Relaxed structures: amorphous Si84P9B7 oxide

A learned potential made each cell by melting and quenching, and DFT then relaxed it at 0 K.

A cell of the glass, with its volume free (B3O68P3Si28), relaxed in r2SCAN+rVV10:
102
Lattice="11.4452 0 0 0 11.4452 0 0 0 11.4452" pbc="T T T"
Si 10.835 0.946 0.306
O 0.763 1.796 0.378
O 6.572 9.024 0.378
O 3.331 1.36 0.451
Si 5.143 8.289 0.521
O 1.596 5.13 0.645
O 5.64 6.765 0.603
O 9.712 8.374 0.631
Si 7.098 10.498 0.721
P 8.514 2.821 0.921
B 8.763 7.407 0.913
O 11.054 10.909 0.938
O 9.69 1.798 1.063
O 4.883 4.458 1.144
O 8.605 10.505 1.32
Si 10.049 9.74 1.449
O 7.322 2.031 1.534
O 8.748 4.126 1.52
O 4.401 8.824 1.837
O 6.253 11.106 1.941
Si 3.577 1.26 2.081
O 8.191 7.244 2.136
Si 1.77 5.709 2.155
O 3.324 6.229 2.302
O 0.7 6.905 2.32
O 3.326 11.167 2.419
Si 6.532 1.102 2.619
Si 4.606 5.241 2.57
O 5.04 1.71 2.669
O 10.793 9.192 2.774
O 2.548 2.185 2.911
O 1.991 9.068 2.917
Si 3.481 9.648 2.882
O 5.932 5.991 3.133
Si 0.619 8.274 3.182
O 1.571 4.556 3.276
Si 7.205 6.908 3.338
O 4.159 4.159 3.663
Si 2.683 3.509 3.845
O 7.438 0.909 3.947
O 6.915 8.403 4.067
O 4.141 9.573 4.352
O 8.111 6.548 4.716
O 0.552 7.855 4.737
P 8.061 8.082 5.148
O 9.292 8.859 5.057
O 9.766 0.452 5.4
Si 8.165 0.681 5.39
O 2.552 3.188 5.41
B 4.444 9.915 5.62
O 0.705 1.472 5.709
O 0.385 10.278 5.754
O 3.543 6.655 5.851
O 4.634 11.195 6.027
Si 0.655 8.721 6.073
Si 11.187 0.257 6.157
O 7.892 2.038 6.237
O 7.466 10.858 6.153
Si 1.861 2.261 6.521
O 7.413 8.238 6.569
O 4.569 8.914 6.587
O 2.182 8.668 6.673
P 3.477 7.79 6.756
O 5.402 2.032 7.088
O 2.888 1.21 7.216
Si 4.42 0.755 7.295
O 11.198 8.111 7.252
Si 7.733 9.71 7.272
Si 6.957 2.163 7.538
O 1.31 3.173 7.735
O 11.237 0.361 7.781
O 9.243 9.788 7.813
O 3.612 7.437 8.268
O 7.247 3.501 8.355
Si 10.344 8.78 8.439
O 7.308 0.944 8.552
O 6.758 9.836 8.555
O 4.827 0.123 8.764
B 1.642 3.52 9.01
O 9.579 7.595 9.187
Si 6.373 11.264 9.236
Si 0.094 11.322 9.286
O 1.208 4.724 9.448
O 8.971 5.008 9.441
O 11.303 9.711 9.37
Si 7.735 4.036 9.784
O 1.57 0.236 9.925
O 2.372 2.717 9.86
Si 3.438 7.188 9.851
O 10.45 0.689 10.196
O 4.105 5.752 10.245
Si 9.525 6.33 10.175
O 1.883 7.095 10.28
O 6.476 4.734 10.479
Si 1.066 5.738 10.687
O 4.183 8.393 10.656
O 8.221 2.838 10.816
O 10.961 6.087 10.833
O 6.751 11.323 10.806
Si 2.066 1.504 10.877
Si 5.281 5.372 11.305
O 8.437 6.58 11.345

A cell of the glass, with its volume free (B3O68P3Si28), relaxed in r2SCAN+rVV10:
102
Lattice="11.495 0 0 0 11.495 0 0 0 11.495" pbc="T T T"
Si 11.231 9.598 0.023
O 9.626 9.87 0.084
Si 11.055 3.358 0.222
B 0.028 0.7 0.327
Si 2.276 5.004 0.399
Si 5.993 7.214 0.368
O 0.996 4.029 0.507
O 3.503 4.179 1.046
O 1.781 6.353 1.204
O 2.954 10.961 1.169
O 4.702 6.761 1.252
O 7.143 7.546 1.5
O 0.363 9.167 1.453
O 10.289 3.117 1.637
O 11.454 0.718 1.708
O 4.52 1.941 2.161
Si 3.966 3.449 2.386
O 3.849 8.94 2.412
P 3.176 10.338 2.46
Si 10.658 1.849 2.592
Si 4.277 7.394 2.689
Si 1.554 6.445 2.81
O 5.222 4.312 2.977
P 0.47 9.271 3.003
O 6.585 0.595 3.15
Si 7.099 7.218 3.099
O 9.32 1.145 3.163
O 7.57 3.023 3.245
O 2.655 3.308 3.333
O 0.774 5.13 3.303
O 0.764 7.765 3.34
O 1.85 10.038 3.3
Si 5.025 1.006 3.381
O 7.489 5.666 3.366
O 3.078 6.576 3.392
O 4.065 11.162 3.474
O 5.578 7.429 3.633
Si 7.844 1.492 3.707
O 0.14 2.485 3.727
Si 6.691 4.301 3.689
O 10.873 9.87 3.734
Si 1.201 3.684 3.935
O 8.059 8.229 3.944
O 4.911 1.888 4.756
O 7.819 1.257 5.32
O 6.429 4.074 5.276
O 1.327 3.967 5.516
P 8.16 8.649 5.465
O 7.603 10.129 5.504
O 3.914 4.241 5.62
Si 5.138 3.195 5.72
O 6.994 7.823 6.104
O 9.451 8.445 6.091
O 2.222 6.303 6.239
Si 2.524 4.722 6.275
Si 8.084 11.494 6.3
O 4.483 7.462 6.524
O 9.653 11.362 6.587
O 2.217 8.874 6.93
Si 2.975 7.45 7.103
O 5.336 2.669 7.215
Si 5.903 7.578 7.271
B 0.957 9.162 7.412
O 0.517 10.453 7.406
O 1.297 2.158 7.465
O 7.249 0.171 7.68
O 2.662 4.348 7.848
O 0.204 8.137 7.923
Si 10.608 11.114 7.859
O 6.38 6.304 8.115
O 10.396 3.714 8.258
O 5.726 8.797 8.299
Si 11.474 2.49 8.446
Si 2.289 2.935 8.54
O 10.73 1.081 8.552
O 3.097 7.017 8.676
Si 5.161 2.802 8.812
O 9.915 10.142 8.954
O 3.64 2.313 9.148
O 10.049 6.368 9.119
Si 6.874 0.43 9.247
O 8.084 4.663 9.206
Si 9.694 4.778 9.31
Si 11.365 7.317 9.257
O 5.443 4.274 9.366
Si 6.636 5.356 9.392
O 6.275 1.88 9.504
O 1.008 6.202 9.515
B 2.368 6.227 9.523
O 1.049 3.109 9.58
Si 6.129 9.29 9.77
O 5.764 10.86 9.768
O 7.737 9.099 9.934
O 8.191 0.194 10.175
Si 8.876 10.214 10.187
O 2.952 5.471 10.494
O 11.459 8.355 10.514
O 10.143 4.293 10.787
O 6.553 6.12 10.821
O 5.478 8.495 11.008
O 11.178 1.826 11.135
O 0.354 11.05 11.125

A cell of the glass, with its volume free (B3O68P3Si28), relaxed in r2SCAN+rVV10:
102
Lattice="11.417 0 0 0 11.417 0 0 0 11.417" pbc="T T T"
O 1.775 5.545 0.035
O 2.246 8.789 -0.001
O 9.965 9.137 0.131
O 7.015 0.941 0.676
O 10.83 4.902 0.706
O 7.334 5.195 0.942
Si 6.072 9.003 0.85
Si 8.161 6.58 0.995
O 4.66 8.239 1.013
O 7.241 7.915 1.15
Si 5.755 5.003 1.254
Si 3.847 2.686 1.351
Si 3.132 8.635 1.362
O 5.257 3.483 1.463
O 0.167 7.801 1.5
Si 10.787 9.193 1.54
O 0.504 10.351 1.663
P 7.048 0.192 1.913
O 4.087 1.181 1.877
O 6.191 10.26 1.911
O 2.722 3.584 2.115
Si 10.506 5.423 2.245
O 9.257 6.451 2.194
B 1.093 7.091 2.203
O 3.349 10.008 2.196
O 2.388 7.503 2.286
O 8.46 11.123 2.374
O 5.518 5.849 2.608
O 0.528 5.983 2.802
Si 3.615 0.029 2.897
O 9.925 9.231 2.919
O 6.646 0.967 3.208
O 10.063 4.203 3.194
Si 0.824 10.921 3.158
O 2.129 0.405 3.381
O 11.03 0.555 3.36
Si 2.328 3.668 3.674
Si 8.889 10.222 3.678
O 0.871 3.024 3.88
O 4.647 0.128 4.147
B 5.665 1.06 4.172
Si 5.574 6.112 4.194
O 7.662 9.348 4.229
O 0.861 9.635 4.187
O 3.483 2.819 4.405
O 2.338 5.109 4.43
Si 10.905 3.636 4.46
O 4.378 7.172 4.471
O 6.927 6.867 4.755
Si 10.57 0.841 4.882
O 5.798 2.136 4.992
O 5.396 4.709 4.963
O 9.389 11.121 4.965
O 10.105 2.379 5.118
Si 4.724 3.288 5.342
O 11.286 4.889 5.429
Si 7.159 8.357 5.4
O 1.15 7.269 5.473
Si 1.423 8.877 5.51
O 3.026 9.167 5.54
Si 1.31 5.662 5.575
Si 4.266 8.156 5.744
O 0.498 0.541 5.753
O 5.709 8.879 5.947
O 8.273 8.404 6.591
O 4.074 3.461 6.824
O 1.567 2.579 6.879
O 0.732 9.444 6.854
O 5.478 0.65 7.031
Si 1.429 0.989 7.012
O 1.954 5.177 6.997
O 3.947 7.22 7.013
O 2.945 0.318 7.192
Si 2.574 3.745 7.42
O 9.857 10.273 7.842
P 4.361 0.373 7.909
Si 8.634 9.2 7.968
Si 0.053 10.248 8.092
O 0.578 0.366 8.237
O 7.227 9.823 8.48
Si 3.96 7.202 8.615
O 4.551 10.428 8.689
O 2.658 3.503 9.003
O 4.163 1.341 9.113
O 4.261 5.712 9.106
O 2.498 7.696 9.099
O 5.247 8.051 9.103
O 9.262 8.186 9.062
Si 5.834 9.542 9.247
O 0.598 9.554 9.451
O 0.032 4.521 9.722
Si 3.829 2.756 9.813
O 5.115 3.725 9.95
Si 1.414 8.314 10.107
B 4.814 5.057 10.154
O 0.087 7.309 10.33
Si 9.945 7.88 10.477
O 6.156 9.706 10.818
P 0.466 5.086 10.981
O 9.022 6.701 11.055
O 3.27 2.485 11.283
O 4.997 5.645 11.372

A cell of the glass, with its volume free (B3O68P3Si28), relaxed in r2SCAN+rVV10:
102
Lattice="11.4212 0 0 0 11.4212 0 0 0 11.4212" pbc="T T T"
Si 7.299 1.731 0.426
O 1.416 1.149 0.456
P 0.558 8.893 0.634
O 9.389 4.135 0.67
O 3.63 6.421 0.725
O 2.039 8.581 1.115
O 0.623 4.693 1.21
O 7.632 0.493 1.378
O 7.23 2.997 1.429
O 5.442 10.569 1.404
O 3.849 2.832 1.466
O 10.989 8.899 1.705
B 1.142 0.955 1.78
Si 8.301 4.108 1.827
Si 2.865 7.341 1.83
O 7.474 5.513 1.882
O 0.103 0.163 2.123
Si 6.44 0.029 2.365
P 1.063 5.055 2.548
O 1.889 1.544 2.743
O 1.766 6.456 2.658
Si 2.973 2.726 2.832
O 7.525 8.109 2.787
O 3.959 7.905 2.869
Si 7.416 6.531 3.119
O 9.08 3.804 3.232
O 2.151 4.113 3.163
B 11.281 10.806 3.212
O 5.768 1.199 3.283
O 7.216 10.628 3.466
O 11.347 5.171 3.651
O 0.872 10.067 3.811
O 10.041 10.887 3.771
O 5.95 6.36 3.85
O 8.787 6.231 3.963
Si 7.269 9.158 4.01
Si 9.794 4.955 4.127
O 3.823 2.46 4.17
Si 4.887 7.577 4.167
O 5.814 8.815 4.629
Si 5.13 1.68 4.716
B 0.604 9.203 4.842
O 1.382 8.082 4.963
O 8.437 9.208 5.097
Si 9.655 10.254 5.207
O 3.893 7.338 5.397
O 4.95 0.369 5.693
O 5.904 2.759 5.689
O 9.725 4.726 5.741
O 10.977 9.426 5.704
O 2.093 5.57 5.842
Si 2.364 7.209 5.858
O 7.112 4.975 6.15
O 9.171 0.036 6.158
O 4.413 4.781 6.249
O 8.694 7.181 6.493
Si 5.848 4.087 6.631
Si 8.567 5.535 6.56
O 2.462 3.173 6.699
P 2.926 4.545 6.722
Si 5.449 0.106 7.229
O 6.871 0.906 7.38
O 2.2 7.649 7.403
Si 8.413 0.404 7.524
O 5.852 10.005 7.716
Si 8.737 7.32 8.128
O 4.272 0.61 8.218
O 9.271 1.573 8.192
O 2.936 5.217 8.157
O 8.707 5.631 8.214
O 5.908 4.085 8.277
O 8.357 10.501 8.468
Si 2.22 6.608 8.642
O 7.452 8.094 8.735
O 10.104 7.892 8.787
Si 7.015 9.66 8.831
O 0.718 6.213 9.068
O 1.845 0.261 9.419
Si 3.434 0.563 9.599
Si 9.652 1.93 9.709
O 10.006 3.505 9.7
Si 6.033 4.734 9.79
Si 10.955 6.982 9.839
O 3.077 7.298 9.795
O 5.469 6.259 9.982
O 10.807 0.923 10.21
O 3.493 2.008 10.32
O 7.563 4.621 10.305
O 6.542 10.119 10.314
O 9.867 6.051 10.534
O 8.324 1.754 10.626
Si 9.177 4.604 10.556
O 4.012 10.828 10.586
Si 0.792 0.29 10.651
O 5.065 3.991 10.84
Si 4.32 7.064 10.801
O 0.311 7.816 10.972
O 0.657 10.169 11.179
O 4.884 8.469 11.338
Si 5.233 10.043 11.291
O 5.755 1.566 11.382
Si 4.497 2.612 11.415
